Relaxed structures: amorphous Fe56P18Si16Ta10

A learned potential made each cell by melting and quenching, and DFT then relaxed it at 0 K.

A cell of the glass, with its volume free (Fe56P18Si16Ta10), relaxed in r2SCAN:
100
Lattice="10.7154 0 0 0 10.7154 0 0 0 10.7154" pbc="T T T"
P 0.31 3.742 0.025
Ta 5.09 2.829 0.088
Fe 4.975 7.371 0.077
Fe 9.348 7.981 0.385
Fe 6.517 5.357 0.816
Fe 7.001 1.077 1.124
Fe 4.126 4.997 1.145
Fe 2.592 8.217 1.056
Si 0.614 7.106 1.209
Fe 9.457 2.744 1.314
P 7.333 3.358 1.267
Fe 0.444 9.689 1.315
Si 9.374 0.473 1.468
Fe 7.274 7.584 1.53
Ta 9.363 5.343 1.672
Fe 5.138 9.301 1.696
Fe 1.358 4.48 1.85
Fe 4.165 0.962 1.963
Ta 1.115 1.581 1.985
Si 3.287 3.107 2.134
P 2.682 6.369 2.117
Si 2.544 10.063 2.336
Si 5.239 6.679 2.398
Fe 7.831 9.755 2.492
Fe 5.555 3.056 2.789
Fe 9.699 7.709 2.793
Si 6.302 0.825 3.242
Fe 7.955 3.721 3.413
Fe 7.319 6.111 3.391
Fe 8.82 1.488 3.597
Fe 10.498 3.535 3.558
Fe 3.775 5.016 3.657
Ta 3.587 8.128 3.823
Si 6.145 8.566 3.785
Fe 9.912 10.061 3.755
Ta 1.143 6.041 4.094
P 4.26 1.897 4.164
P 9.417 5.636 4.203
Fe 2.451 0.577 4.294
P 0.327 1.343 4.384
Fe 2.099 3.255 4.357
P 5.988 4.445 4.517
Fe 8.213 7.911 4.682
P 0.074 8.247 4.719
Fe 7.504 10.331 4.781
Fe 4.866 10.504 4.808
Fe 6.721 2.273 5.21
Fe 5.682 6.616 5.321
P 3.339 6.286 5.483
Si 9.087 3.05 5.567
Fe 7.919 5.013 5.676
P 2.934 9.628 5.7
Fe 0.139 4.449 5.927
Fe 0.736 10.183 5.863
Fe 4.203 4.223 6.026
Fe 9.308 0.857 6.072
Fe 1.781 7.713 6.118
Fe 9.979 6.778 6.233
Fe 3.617 1.794 6.336
Fe 6.165 8.839 6.282
Fe 0.961 1.965 6.384
P 2.111 3.786 6.611
Fe 8.978 9.274 6.598
Si 7.058 0.42 6.833
Si 7.676 6.975 6.844
Si 4.624 10.414 7.157
Fe 6.156 4.974 7.42
P 5.392 2.708 7.561
Fe 7.662 2.662 7.577
P 0.274 8.501 7.559
Si 0.978 6.088 7.781
Ta 3.96 6.793 7.83
Si 9.983 2.273 7.942
Fe 2.528 9.576 7.916
Ta 9.13 4.918 7.971
P 7.252 9.01 8.216
Fe 0.296 10.651 8.188
Fe 8.695 0.286 8.536
Si 1.922 1.599 8.461
Fe 3.504 3.759 8.457
Fe 0.891 3.816 8.553
Fe 9.105 7.695 8.68
Fe 4.13 1.262 8.788
Fe 6.573 6.877 8.975
Fe 6.473 1.111 9.096
Fe 5.051 9.223 9.091
Fe 7.107 4.04 9.506
Si 4.955 5.226 9.643
P 3.095 8.262 9.663
Fe 0.808 8.303 9.75
Si 8.402 2.083 10.03
Fe 10.596 5.855 9.991
Fe 0.074 1.537 10.14
Ta 2.422 5.847 10.09
P 9.986 9.968 10.123
P 8.351 6.093 10.191
Ta 2.435 10.644 10.466
Fe 2.469 2.843 10.551
Ta 7.367 9.563 10.551
P 5.076 0.234 10.704

A cell of the glass, with its volume free (Fe56P18Si16Ta10), relaxed in r2SCAN:
100
Lattice="10.7526 0 0 0 10.7526 0 0 0 10.7526" pbc="T T T"
P 8.865 8.523 0.11
Fe 6.253 0.17 0.164
Ta 8.208 2.208 0.189
Fe 3.497 4.667 0.178
Ta 0.148 6.802 0.253
P 10.584 1.812 0.599
Fe 6.622 4.609 0.7
P 2.777 6.846 0.849
Fe 1.436 0.462 0.889
Ta 3.853 0.655 0.857
Si 2.217 2.806 1.079
Si 6.595 6.896 1.123
Fe 9.626 10.559 1.207
Fe 10.547 3.883 1.335
Ta 4.603 8.598 1.481
P 0.886 9.172 1.46
Fe 7.336 8.976 1.82
Fe 4.694 5.855 1.9
Fe 6.224 2.329 1.996
P 7.658 0.45 2.054
Fe 9.764 8.216 2.115
Fe 4.158 3.417 2.205
Si 8.215 4.091 2.353
Ta 1.884 5.053 2.374
Si 10.108 5.954 2.621
Fe 9.231 1.969 2.798
Fe 5.642 10.49 2.778
Si 0.36 0.404 3.045
Fe 2.741 10.334 3.136
Fe 3.011 7.418 3.209
P 4.258 1.462 3.295
Fe 1.469 2.395 3.325
Fe 5.88 7.225 3.561
P 8.045 7.743 3.578
Fe 6.131 4.28 3.787
Fe 0.946 8.875 3.757
P 3.99 5.088 3.894
Fe 10.306 3.939 3.959
Fe 7.034 1.217 4.145
P 4.45 8.923 4.056
Ta 9.028 10 4.053
P 1.195 6.565 4.215
Fe 8.231 5.523 4.539
Fe 9.967 7.333 4.558
Si 8.074 3.163 4.726
Fe 4.917 0.125 5.186
Fe 9.734 1.532 5.24
Fe 2.072 4.795 5.216
Fe 3.108 1.941 5.29
Fe 1.116 0.322 5.372
Si 5.521 2.449 5.426
Fe 3.822 6.926 5.407
Fe 2.58 9.011 5.546
Si 0.935 2.836 5.598
Si 6.147 6.119 5.562
P 7.15 10.301 5.703
Si 10.675 9.045 5.934
Fe 8.016 8.124 5.992
Fe 4.255 4.25 6.071
Fe 5.491 8.617 6.109
P 9.685 6.283 6.434
Fe 7.518 1.639 6.587
Fe 6.713 4.068 6.648
Fe 1.111 7.104 6.689
Ta 9.538 3.833 6.784
Si 3.222 0.149 6.905
Fe 9.306 10.528 6.977
P 2.937 5.903 7.182
Fe 7.777 6.012 7.445
Fe 5.116 6.245 7.533
Fe 0.727 1.599 7.6
Si 3.679 2.445 7.587
Fe 1.526 4.09 7.609
Fe 1.194 9.766 7.745
Ta 3.642 8.407 7.943
Fe 6.558 10.005 7.934
P 6.577 7.765 8.06
Si 9.067 1.679 8.301
Ta 9.247 8.27 8.417
Fe 3.791 4.441 8.65
Fe 10.32 5.608 8.628
Si 6.67 1.434 8.806
Fe 7.816 3.704 8.824
Fe 4.384 0.691 8.939
P 0.892 7.914 8.89
P 5.979 4.89 9.019
Fe 2.317 6.336 9.269
P 2.185 0.192 9.418
Fe 10.424 3.136 9.393
Fe 10.628 0.358 9.505
Fe 2.403 2.393 9.575
Fe 8.338 10.472 9.745
Fe 7.805 6.407 9.846
P 4.63 9.491 9.942
Fe 4.824 6.661 10.147
Fe 6.679 8.523 10.145
Si 1.3 4.482 10.151
Ta 5.164 2.821 10.294
Fe 2.309 8.854 10.449
Si 9.078 4.741 10.596

A cell of the glass, with its volume free (Fe56P18Si16Ta10), relaxed in r2SCAN:
100
Lattice="10.7869 0 0 0 10.7869 0 0 0 10.7869" pbc="T T T"
Fe 2.732 7.997 0.041
Fe 9.411 7.76 0.121
Ta 7.038 9.324 0.19
Si 2.427 10.576 0.22
Fe 0.902 5.834 0.335
Si 6.367 2.162 0.357
Fe 9.168 5.302 0.419
Si 9.466 10.255 0.454
Fe 6.765 4.507 0.845
Fe 4.437 3.337 1.004
Fe 5.002 7.956 1.014
Fe 0.519 0.664 1.278
P 0.34 2.883 1.322
Fe 8.811 2.748 1.412
Fe 2.544 1.8 1.61
Ta 0.758 8.645 1.565
Ta 4.783 0.312 1.765
Fe 2.45 4.401 1.812
Si 4.885 5.62 1.782
Fe 7.575 0.562 1.875
Ta 7.32 6.967 1.936
P 3.283 8.731 2.238
Fe 8.875 8.905 2.269
Fe 9.888 6.634 2.412
P 8.383 4.735 2.587
Fe 6.499 2.829 2.675
Si 1.443 6.348 2.723
Fe 10.733 4.366 2.867
Si 6.546 9.426 2.896
P 10.495 10.314 3.097
Fe 4.011 2.492 3.297
Fe 4.999 7.455 3.312
Ta 2.183 10.636 3.425
Fe 10.68 1.801 3.48
P 8.377 1.851 3.626
Si 1.869 3.169 3.768
Fe 6.436 5.404 3.813
Ta 3.517 5.343 4.148
Fe 8.522 10.436 4.108
Fe 6.252 0.873 4.235
Fe 2.544 7.812 4.155
Fe 7.662 7.824 4.333
P 5.38 3.615 4.523
Ta 10.511 8.11 4.505
Fe 4.609 9.509 4.478
Fe 9.026 5.703 4.582
P 4.053 0.917 4.777
P 10.116 3.794 4.963
Fe 0.826 5.641 4.976
Fe 7.481 3.307 5.185
Fe 0.154 10.588 5.28
Si 5.655 7.192 5.525
Si 1.124 1.789 5.664
P 1.734 9.152 5.734
Fe 9.47 1.889 5.757
Fe 6.786 9.79 5.826
Fe 3.244 2.978 5.895
Si 7.362 5.525 6.039
P 9.104 9.784 6.148
Fe 2.693 0.205 6.379
P 7.111 1.444 6.418
Fe 5.018 4.791 6.37
P 10.115 6.5 6.538
P 2.569 5.235 6.592
Fe 8.151 7.744 6.622
P 4.488 9.433 6.722
Fe 1.463 7.231 6.756
Fe 9.437 4.372 7.126
Fe 3.957 7.109 7.08
Fe 10.582 0.356 7.609
P 4.721 2.799 7.646
Fe 7.003 3.874 7.573
Fe 0.455 2.762 7.688
Fe 10.361 8.62 7.816
Fe 6.252 6.449 7.893
Si 8.863 2.076 8.028
Fe 5.992 8.792 8.207
Fe 8.164 10.28 8.182
Fe 2.678 3.627 8.261
Ta 2.604 9.194 8.382
Fe 6.487 1.881 8.556
Si 1.788 1.031 8.71
Fe 2.421 6.273 8.839
Fe 10.089 6.398 8.789
Si 8.108 7.9 8.942
Si 8.008 5.392 9.044
P 6.046 10.738 9.263
Si 10.503 4.169 9.479
Ta 5.322 4.513 9.467
Si 4.524 7.346 9.463
Ta 4.095 1.567 9.83
P 0.755 7.778 9.761
Fe 0.435 9.992 9.772
Fe 8.135 3.312 9.894
Fe 10.322 1.62 9.981
Fe 8.064 0.933 10.144
Fe 1.627 2.866 10.325
Fe 4.457 9.715 10.264
P 2.973 4.648 10.384
Fe 6.601 6.731 10.404

A cell of the glass, with its volume free (Fe56P18Si16Ta10), relaxed in r2SCAN:
100
Lattice="10.759 0 0 0 10.759 0 0 0 10.759" pbc="T T T"
Fe 0.454 3.127 0.16
Fe 4.659 3.578 0.169
Ta 6.872 1.761 0.336
Fe 5.717 9.98 0.356
P 8.123 9.953 0.64
Si 2.404 4.457 0.669
P 9.557 7.27 0.835
Si 2.209 6.894 0.945
P 6.71 4.23 1.069
P 2.134 10.343 1.185
Si 9.34 2.056 1.366
Fe 2.719 2.2 1.377
Fe 0.579 8.571 1.453
Fe 0.309 5.521 1.606
Fe 7.914 6.021 1.696
Fe 4.845 1.069 1.847
Ta 4.529 5.832 1.807
Fe 0.555 0.875 1.918
Fe 6.257 7.957 1.929
Fe 3.386 8.592 2.003
Fe 6.972 10.718 2.3
Si 0.719 3.242 2.459
Fe 5.176 3.343 2.598
Fe 9.535 10.088 2.55
Fe 7.459 2.541 2.849
Si 9.175 4.443 2.853
Fe 2.67 4.309 3.003
P 5.048 9.689 3.024
Fe 2.958 0.109 3.2
Fe 10.117 7.201 3.214
Fe 2.08 6.859 3.382
Fe 6.58 5.31 3.643
P 7.809 7.194 3.558
P 3.546 2.157 3.706
Fe 9.799 2.196 3.658
Fe 0.85 9.392 3.687
Fe 4.687 7.514 3.767
P 8.21 0.512 4.023
Si 0.989 0.993 4.192
Fe 0.281 4.817 4.214
Fe 6.981 9.164 4.214
Ta 5.653 0.901 4.439
Fe 4.324 4.984 4.574
P 6.314 3.341 4.72
Si 2.903 8.93 4.653
Si 9.404 9.081 4.822
Fe 2.186 3.185 5.132
Fe 8.377 4.095 5.063
P 2.152 5.385 5.28
Si 5.675 6.553 5.595
Si 8.935 1.923 5.736
Ta 0.594 7.465 5.739
Fe 2.955 0.469 5.792
Fe 4.468 2.803 5.91
Fe 3.399 7.038 5.933
P 9.889 5.418 6.031
Ta 8.106 7.152 6.044
Si 0.454 10.214 6.024
Ta 5.163 9.06 6.179
Fe 7.669 10.561 6.183
Fe 0.424 1.885 6.277
Fe 6.887 2.356 6.693
Fe 6.277 4.665 6.906
Si 5.28 0.698 6.958
Fe 2.416 9.113 7.018
Fe 0.997 4.208 7.153
Fe 3.447 4.678 7.176
Si 2.589 2.316 7.287
Fe 9.44 9.144 7.364
Fe 9.501 0.761 7.712
Ta 9.148 3.678 7.71
P 7.243 8.86 7.787
Fe 1.945 6.517 7.934
Fe 5.936 6.958 7.943
Fe 10.04 6.388 8.096
P 3.855 7.781 8.14
Fe 0.994 10.732 8.183
Fe 3.468 0.407 8.326
P 0.573 8.42 8.31
Fe 4.877 2.54 8.411
P 7.829 5.812 8.492
P 7.481 1.712 8.644
P 0.416 2.258 8.638
Fe 5.257 9.568 8.836
P 4.928 4.746 8.889
Fe 6.953 3.767 9.278
Fe 7.922 10.451 9.266
Fe 2.616 3.283 9.388
Si 0.757 4.937 9.387
Fe 3.369 6.019 9.835
Fe 9.283 2.266 9.863
Ta 2.499 8.933 9.936
Fe 0.454 7.081 10.127
Ta 7.566 7.868 10.125
Fe 1.781 1.012 10.17
Si 4.228 1.2 10.351
Fe 6.085 5.863 10.441
Ta 9.085 4.9 10.471
Fe 10.229 10.756 10.622
Si 4.852 7.821 10.681
